Relaxed structures: amorphous La50Ta38Pb12 oxide

A learned potential made each cell by melting and quenching, and DFT then relaxed it at 0 K.

A cell of the glass, with its volume free (La18O66Pb4Ta14), relaxed in r2SCAN+rVV10:
102
Lattice="11.7217 0 0 0 11.7217 0 0 0 11.7217" pbc="T T T"
O 0.951 3.712 0.034
La 5.188 2.707 0.128
Pb 7.213 5.777 0.116
O 2.53 9.75 0.107
O 9.888 7.115 0.153
Ta 1.783 2.101 0.326
Ta 8.994 2.015 0.425
Pb 7.859 9.999 0.416
O 9.541 0.213 0.517
O 0.955 7.343 0.692
O 7.196 1.684 0.908
La 11.046 5.043 0.873
Ta 10.968 8.502 0.893
O 3.191 3.226 1.457
O 5.875 4.492 1.504
O 10.258 2.569 1.705
O 5.652 9.745 1.686
O 9.831 9.697 1.73
O 4.491 0.886 1.785
La 3.872 5.815 1.874
O 1.829 1.021 1.998
La 11.281 11.677 2.188
La 3.319 10.39 2.27
O 7.908 7.897 2.443
O 0.624 9.36 2.354
O 10.876 7.126 2.564
O 2.898 7.947 2.558
O 9.197 4.991 2.706
O 1.394 5.572 2.785
Ta 1.148 7.547 3.008
Ta 3.295 1.953 3.094
O 5.467 7.113 3.126
La 6.33 0.52 3.295
Ta 6.215 8.844 3.321
Ta 9.01 6.764 3.409
O 7.591 10.326 3.602
O 4.968 2.606 3.789
La 6.849 4.026 3.765
O 7.959 2.007 3.898
O 0.053 1.369 4.017
La 10.217 3.133 4.146
O 3.758 5.33 4.143
O 4.696 9.829 4.053
O 3.282 0.468 4.223
O 2.359 3.151 4.369
O 7.614 6.109 4.584
Ta 1.895 5.02 4.744
O 10.951 10.665 4.681
O 1.369 7.175 4.843
O 9.765 7.478 4.986
O 0.132 4.459 5.322
O 6.586 8.568 5.301
La 8.895 9.662 5.434
O 8.644 3.906 5.575
La 5.203 6.5 5.586
Ta 11.491 0.44 5.654
O 5.828 0.728 5.752
O 9.981 1.395 6
La 4.045 2.19 6.258
O 5.992 3.674 6.413
La 4.922 10.215 6.368
O 1.492 1.176 6.45
O 2.51 5.373 6.511
La 7.761 1.823 6.59
O 2.229 9.879 6.609
La 9.025 5.83 6.665
O 4.174 7.884 7.016
O 7.884 10.95 7.1
La 1.867 7.639 7.305
O 11.558 11.24 7.486
O 11.239 6.341 7.56
Ta 1.881 11.394 7.611
O 3.715 0.209 7.73
O 8.952 8.503 7.743
Pb 0.485 4.342 7.807
O 6.004 5.968 7.786
O 10.028 3.585 7.883
Ta 5.929 4.146 8.428
O 4.391 3.15 8.459
O 5.885 9.71 8.496
Ta 7.798 9.739 8.652
O 7.448 3.02 8.777
O 8.469 5.596 9.061
La 5.274 7.561 9.332
O 3.233 8.802 9.427
La 10.314 7.302 9.512
O 1.634 11.261 9.474
Ta 9.281 3.933 9.553
O 1.038 7.414 9.609
O 8.642 10.892 9.839
La 10.909 11.611 9.966
O 7.472 8.402 10.104
O 10.771 4.927 10.199
O 9.656 2.047 10.304
O 5.759 4.76 10.289
Pb 3.763 11.091 10.252
O 3.167 1.701 10.88
Ta 2.253 8.075 10.942
O 11.15 9.368 10.947
O 3.686 6.936 11.32
O 8.595 3.974 11.567
O 0.391 0.872 11.657

A cell of the glass, with its volume free (La17O62Pb4Ta13), relaxed in r2SCAN+rVV10:
96
Lattice="11.5515 0 0 0 11.5515 0 0 0 11.5515" pbc="T T T"
O 10.265 1.188 0.046
O 2.83 4.826 0.201
Pb 1.43 9.411 0.186
O 3.873 8.623 0.271
O 6.922 9.413 0.302
O 9.844 7.098 0.597
O 10.293 9.868 0.688
Ta 5.569 8.239 0.849
O 0.89 3.055 1.319
La 10.037 3.585 1.406
La 6.715 4.663 1.398
O 0.236 5.584 1.393
Ta 10.397 11.547 1.519
O 8.422 11.428 1.753
Ta 1.991 4.752 1.868
O 7.483 2.578 2.095
O 0.703 11.272 2.208
O 0.693 8.478 2.289
Pb 8.332 9.297 2.502
O 8.685 5.246 2.711
O 5.787 7.908 2.664
O 10.293 1.592 2.777
O 2.876 3.402 2.92
O 2.73 6.158 2.907
La 10.604 6.756 3.023
La 1.064 1.844 3.428
O 10.138 10.383 3.502
O 5.24 0.372 3.613
O 5.656 4.925 3.581
Ta 0.848 9.766 3.626
O 0.19 4.457 3.693
La 8.14 1.27 3.818
O 2.713 9.84 3.976
La 4.682 2.729 4.167
La 4.497 6.84 4.259
O 7.379 10.467 4.252
O 2.865 0.984 4.657
Ta 4.122 11.05 4.758
O 11.521 8.615 4.866
La 7.661 4.85 4.966
O 0.376 11.262 5.039
O 9.369 3.191 5.193
O 9.899 5.876 5.154
O 5.045 9.321 5.186
O 6.714 2.505 5.358
Ta 10.972 4.111 5.386
Ta 10.265 10.407 5.565
O 0.567 2.603 5.67
O 8.938 8.892 5.692
Ta 6.975 9.312 5.665
O 6.742 7.355 5.756
O 9.193 0.269 6.183
O 3.592 3.325 6.233
O 5.211 5.439 6.392
O 4.586 0.253 6.461
Pb 1.836 6.181 6.471
La 2.133 1.431 6.99
O 0.018 5.046 6.976
La 9.904 7.115 7.156
O 6.799 10.278 7.198
La 6.883 1.115 7.286
O 7.95 5.434 7.34
O 10.885 9.943 7.315
O 2.168 10.579 7.374
O 0.739 7.655 7.613
Ta 4.382 4.239 7.669
Ta 6.371 6.76 7.686
O 4.857 7.844 8.04
O 5.721 2.951 8.301
O 2.944 5.396 8.272
Ta 1.103 9.366 8.338
Pb 4.457 10.074 8.417
O 7.702 7.809 8.49
La 10.237 0.398 8.795
O 0.674 1.499 8.81
O 3.301 2.879 8.924
O 8.363 1.945 9.005
O 5.632 5.453 8.957
La 7.804 4.132 9.35
O 2.584 8.834 9.39
O 10.207 6.932 9.51
O 5.688 0.563 9.674
O 0.03 9.987 9.759
O 8.589 10.908 9.967
Ta 4.695 2.092 10.085
La 3.524 6.723 10.175
La 8.919 8.757 10.518
La 1.379 2.784 10.582
O 11.161 4.407 10.622
O 1.201 7.174 10.907
Ta 11.131 6.246 11.04
O 5.952 3.026 11.099
O 3.376 1.529 11.225
La 7.61 0.904 11.283
O 8.439 4.268 11.453
O 5.786 6.619 11.544

A cell of the glass, with its volume free (La17O63Pb5Ta13), relaxed in r2SCAN+rVV10:
98
Lattice="11.2402 0 0 0 11.2402 0 0 0 11.2402" pbc="T T T"
Ta 9.864 10.838 0.263
Ta 0.216 5.397 0.452
O 10.586 8.818 0.46
O 10.51 1.651 0.647
O 8.807 3.527 0.609
La 7.116 5.261 0.782
O 9.809 6.265 0.763
O 7.462 7.927 0.758
La 3.516 6.622 0.978
O 2.483 8.947 0.971
O 3.702 2.636 1.339
O 3.889 11.181 1.279
O 8.429 10.92 1.402
Pb 6.32 0.957 1.63
O 0.345 3.871 1.603
La 1.594 1.242 1.7
O 1.23 6.372 1.754
O 10.935 10.783 1.924
O 5.035 7.996 2.213
Ta 9.78 2.866 2.352
O 5.856 3.943 2.391
Ta 6.948 8.271 2.615
La 0.669 8.785 2.606
O 7.378 6.3 2.884
O 8.23 1.982 2.99
O 6.533 10.147 2.954
Ta 4.165 3.162 3.075
O 3.362 4.983 3.113
O 8.876 8.671 3.091
O 10.96 1.86 3.401
O 9.582 4.415 3.419
La 4.065 9.934 3.391
O 1.946 10.802 3.42
O 5.187 1.441 3.539
O 2.404 2.481 3.583
La 9.169 10.918 3.697
La 1.206 4.695 3.925
O 0.339 6.937 4.134
La 7.138 4.196 4.347
La 9.248 6.829 4.449
O 6.682 7.965 4.669
O 4.753 3.474 5.143
O 2.664 8.463 5.076
O 11.198 9.418 5.064
La 1.252 0.899 5.206
O 5.098 10.023 5.443
La 6.163 0.889 5.748
Pb 4.032 6.348 5.671
O 7.889 10.239 5.703
O 7.925 2.657 5.908
O 7.918 5.627 5.916
Ta 0.895 7.884 5.863
O 10.244 1.042 5.988
O 1.916 3.292 5.967
O 3.592 0.964 6.083
O 1.776 6.027 6.116
Ta 6.531 8.896 6.309
O 10.47 7.125 6.566
Ta 3.664 2.821 6.682
O 10.374 3.936 7.008
Ta 9.342 2.27 7.061
O 5.04 7.866 7.204
La 3.488 9.894 7.224
Pb 9.478 10.044 7.491
O 1.415 11.225 7.456
O 5.406 2.226 7.579
O 3.809 4.575 7.617
O 7.767 8.165 7.591
O 1.564 8.421 7.612
O 8.248 0.792 7.758
O 5.918 10.335 7.791
La 9.014 5.877 7.891
La 1.254 4.568 7.969
O 2.478 2.382 8.312
Pb 6.024 4.223 8.545
O 10.86 1.9 8.781
O 8.489 3.248 8.891
Ta 1.272 0.912 9.108
La 6.608 0.722 9.384
O 10.369 7.308 9.434
La 5.986 7.924 9.519
O 2.911 10.799 9.599
O 7.917 6.485 9.936
La 1.129 8.454 9.872
O 10.919 4.211 10.13
O 3.713 8.235 10.127
O 0.208 10.816 10.109
O 5.672 2.835 10.24
O 8.728 9.564 10.159
O 8.797 0.937 10.34
Ta 9.657 2.688 10.31
O 1.552 6.062 10.44
Pb 3.516 3.424 10.532
O 1.916 1.762 10.696
O 5.625 10.063 10.671
Ta 9.131 7.807 10.812
O 5.263 5.963 10.855
Ta 3.788 9.995 11.062

A cell of the glass, with its volume free (La18O66Pb4Ta14), relaxed in r2SCAN+rVV10:
102
Lattice="11.6317 0 0 0 11.6317 0 0 0 11.6317" pbc="T T T"
O 7.391 5.577 0.039
O 3.527 5.085 0.09
Pb 10.454 6.86 0.2
O 8.193 2.794 0.28
La 6.261 1.585 0.646
O 5.611 9.951 0.598
O 9.574 10.078 0.738
Pb 10.589 2.664 0.791
O 5.631 3.817 1.031
Ta 7.698 10.148 1.1
Pb 3.132 3.113 1.171
O 1.641 11.43 1.18
O 10.081 4.978 1.36
Ta 5.197 8.147 1.362
O 3.196 8.273 1.351
Ta 11.465 10.774 1.35
O 1.041 6.444 1.542
O 0.482 9.039 1.47
O 7.301 8.363 1.694
O 5.589 6.377 1.989
La 7.777 4.515 2.201
La 3.606 10.975 2.278
O 4.751 1.3 2.364
O 7.616 11.387 2.395
Ta 1.772 7.822 2.678
O 0.891 2.966 2.92
O 10.953 11.477 3.005
O 5.064 8.927 3.118
O 7.033 2.28 3.195
La 11.433 5.081 3.335
O 2.333 9.454 3.722
O 9.528 3.69 3.752
O 0.063 7.775 3.773
O 2.538 6.594 3.855
O 2.374 0.589 3.965
La 9.161 1.45 4.026
La 7.098 7.648 4.087
Ta 5.435 1.696 4.171
O 9.214 6.578 4.162
Ta 1.794 2.391 4.408
O 3.843 2.803 4.412
O 6.798 5.238 4.386
La 4.376 5.247 4.604
O 5.129 11.568 4.59
O 9.269 9.201 4.674
La 0.763 10.744 4.905
Ta 10.469 7.689 5.196
O 1.654 4.112 5.285
O 0.42 1.509 5.418
La 4.402 9.484 5.37
O 5.087 7.246 5.555
O 6.834 9.352 5.679
O 6.255 2.334 5.813
O 10.944 5.937 5.848
O 7.971 0.261 5.867
La 8.58 4.734 5.854
O 9.16 2.483 6.154
O 0.342 8.549 6.319
Ta 8.441 10.124 6.259
O 10.434 10.81 6.559
O 2.392 10.219 6.786
O 3.994 5.015 6.897
La 1.473 5.671 7.047
O 9.632 8.357 7.017
Ta 7.474 1.789 7.295
O 7.705 6.66 7.324
La 11.081 1.841 7.527
O 4.722 9.175 7.772
O 7.417 3.594 7.886
La 5.326 6.744 7.895
Ta 11.23 9.502 7.942
O 11.541 4.207 8
O 8.003 10.014 8.124
Ta 2.841 9.27 8.34
O 6.245 0.821 8.356
O 8.949 1.347 8.523
Pb 4.088 3.395 8.517
O 3.037 7.345 8.463
Ta 8.483 7.792 8.659
O 0.006 11.218 8.728
O 1.41 2.221 8.871
O 1.041 8.757 8.979
O 2.349 4.79 9.197
O 10.021 9.041 9.37
O 6.867 8.147 9.504
La 5.846 10.403 9.477
O 5.586 4.849 9.732
O 9.237 6.42 9.655
Ta 0.691 3.897 9.795
O 3.341 10.352 9.779
La 8.378 4.198 9.988
La 9.502 11.345 10.027
O 10.509 3.147 10.21
La 1.911 0.671 10.506
O 0.309 5.67 10.543
La 2.327 6.773 10.915
O 7.446 11.257 11.127
O 4.898 7.296 11.209
O 3.973 1.517 11.294
O 11.213 0.288 11.433
O 1.235 2.935 11.422
Ta 5.479 5.403 11.556

A cell of the glass, with its volume free (La19O65Pb4Ta13), relaxed in r2SCAN+rVV10:
101
Lattice="11.7039 0 0 0 11.7039 0 0 0 11.7039" pbc="T T T"
O 10.832 3.75 0.069
O 4.093 9.829 0.075
O 1.854 1.965 0.203
La 9.887 6.026 0.438
O 1.55 8.438 0.401
Ta 0.974 3.765 0.673
O 1.662 10.999 0.915
O 0.647 5.658 1.097
O 2.858 4.338 1.25
O 9.24 10.904 1.275
La 9.769 1.813 1.395
Ta 4.578 3.337 1.353
O 5.827 1.875 1.491
La 6.032 7.175 1.621
Ta 2.929 9.432 1.554
La 11.349 9.565 1.649
O 8.531 3.955 1.848
O 5.728 4.729 1.874
O 3.785 7.702 1.867
O 7.869 8.736 1.958
O 6.214 10.911 1.988
O 0.289 2.808 2.184
O 10.579 7.278 2.413
La 1.814 1.038 2.602
Ta 7.925 10.716 2.642
O 3.616 10.809 2.774
O 3.755 2.392 2.876
O 11.144 0.129 2.972
O 1.581 9.03 2.979
O 8.123 0.85 3.146
Ta 7.485 4.312 3.35
O 7.23 6.186 3.418
La 0.838 6.595 3.406
La 5.567 0.913 3.644
La 8.876 7.765 3.993
O 6.219 3.182 4.272
O 10.826 9.522 4.414
O 7.964 9.947 4.392
O 1.513 0.058 4.635
O 8.811 4.159 4.639
O 1.215 4.578 4.649
Ta 11.34 11.402 4.795
La 2.94 9.854 5.129
O 10.63 6.972 5.324
O 1.536 7.845 5.316
O 11.373 1.843 5.363
Pb 4.216 3.853 5.503
O 4.958 7.896 5.485
O 4.316 0.255 5.689
O 6.936 0.77 5.895
Ta 0.591 3.413 5.938
O 9.833 11.641 6.033
La 8.843 2.306 6.145
O 7.787 7.533 6.192
Ta 11.588 8.425 6.157
O 0.544 10.302 6.344
O 5.717 5.211 6.585
Ta 6.018 7.063 6.707
Pb 8.144 10.154 6.674
O 2.009 3.059 7.045
O 11.047 4.214 7.047
Ta 5.461 0.812 7.089
O 2.877 9.103 7.309
O 4.717 2.551 7.442
Pb 2.659 6.88 7.385
La 9.537 6.146 7.501
O 10.193 8.935 7.482
O 0.371 7.224 7.607
O 8.486 4.025 7.757
La 11.2 11.438 8.159
O 9.791 1.602 8.291
O 5.101 7.627 8.32
O 5.251 11.171 8.318
O 7.013 1.597 8.41
O 7.347 6.472 8.564
Pb 6.544 4.031 8.68
La 3.657 9.687 9.318
O 0.773 1.476 9.361
La 2.894 2.616 9.408
O 9.233 10.962 9.372
La 10.823 3.467 9.464
Ta 8.359 0.991 9.594
O 2.422 7.46 9.603
O 10.403 5.929 9.772
La 0.165 8.074 9.804
O 0.925 10.399 9.827
Ta 6.304 7.252 9.968
O 3.139 0.35 10.184
O 6.262 9.085 10.196
O 1.473 4.21 10.455
O 8.904 2.352 10.721
O 7.286 0.096 10.91
Ta 1.197 0.293 10.951
O 5.029 6.451 11.084
O 4.49 2.884 11.199
La 8.37 9.591 11.19
O 7.659 7.056 11.34
O 10.338 8.404 11.502
La 5.156 0.276 11.627
O 11.155 0.531 11.575
La 2.717 6.428 11.623

A cell of the glass, with its volume free (La18O66Pb4Ta14), relaxed in r2SCAN+rVV10:
102
Lattice="11.79 0 0 0 11.79 0 0 0 11.79" pbc="T T T"
Ta 5.253 1.919 0.083
O 8.449 7.058 0.141
Ta 4.027 5.231 0.219
O 11.354 11.208 0.235
O 5.726 0.112 0.427
La 6.216 7.856 0.352
O 3.481 1.452 0.53
O 7.763 9.769 0.647
La 2.305 8.299 0.879
O 9.113 1.754 1.049
O 0.135 1.873 1.144
O 6.428 2.812 1.294
Pb 8.525 4.08 1.264
O 4.187 6.772 1.45
O 11.069 8.511 1.511
Ta 10.925 6.658 1.637
O 4.504 9.301 1.636
O 1.993 10.371 1.576
O 4.04 4.17 1.865
La 3.853 11.582 2.115
O 0.836 6.227 2.158
O 9.514 11.089 2.318
Ta 8.049 9.937 2.54
O 6.641 5.14 2.564
La 0.116 10.76 2.719
O 6.68 8.411 2.798
Ta 0.297 2.234 2.999
O 9.776 6.151 3.002
Ta 5.708 3.528 3.137
O 4.877 1.75 3.236
O 10.476 3.284 3.17
O 1.823 0.943 3.322
Ta 4.621 8.487 3.383
La 8.796 1.331 3.463
La 2.857 5.592 3.48
O 2.765 8.068 3.534
O 7.106 11.18 3.519
O 1.337 3.619 3.847
O 9.153 8.834 3.785
O 11.063 0.918 3.939
La 7.596 6.69 4.112
O 5.004 6.817 4.229
O 7.222 3.107 4.284
O 4.545 4.114 4.53
O 4.623 9.968 4.497
O 0.182 9.598 4.741
La 3.205 2.122 4.909
La 11.001 4.93 4.871
Ta 10.522 8.403 5.12
O 0.154 7.091 5.161
O 9.425 6.861 5.744
O 7.829 0.975 5.831
O 2.743 5.775 5.862
O 9.449 3.536 6.044
La 6.163 11.081 6.046
O 6.769 7.672 6.098
La 1.98 8.127 6.205
O 4.664 0.925 6.344
Ta 7.788 2.813 6.432
La 5.065 6 6.489
O 0.334 4.254 6.688
O 10.094 9.33 6.676
O 6.465 4.093 6.916
O 2.509 2.819 7.006
Ta 2.107 4.697 7.537
O 4.183 8.036 7.567
La 8.293 8.033 7.681
Pb 9.836 11.403 7.696
O 1.479 6.621 7.921
O 7.842 10.454 8.028
O 2.214 9.779 8.137
O 8.242 2.506 8.212
O 3.93 4.832 8.214
Pb 3.771 1.401 8.342
La 10.734 3.263 8.291
O 4.941 10.909 8.405
Ta 4.252 9.269 8.969
O 7.52 6.24 9.081
O 11.313 10.393 9.145
O 1.193 4.201 9.169
O 10.279 5.203 9.206
La 6.241 4.14 9.398
O 9.794 7.716 9.627
Ta 1.299 10.241 9.734
La 0.483 6.375 9.909
O 1.827 0.214 10.012
O 5.839 8.932 9.975
O 5.993 1.697 10.108
La 6.859 11.243 10.197
O 11.059 1.992 10.294
Ta 8.927 6.042 10.345
O 3.134 9.369 10.52
O 9.131 11.662 10.596
O 8.142 4.329 10.825
O 0.667 8.705 10.832
O 4.405 3.56 10.993
O 5.485 5.917 11.036
Pb 1.652 2.327 11.072
La 10.063 9.389 11.213
O 2.405 5.901 11.394
Ta 10.327 0.949 11.652
O 10.7 5.803 11.766
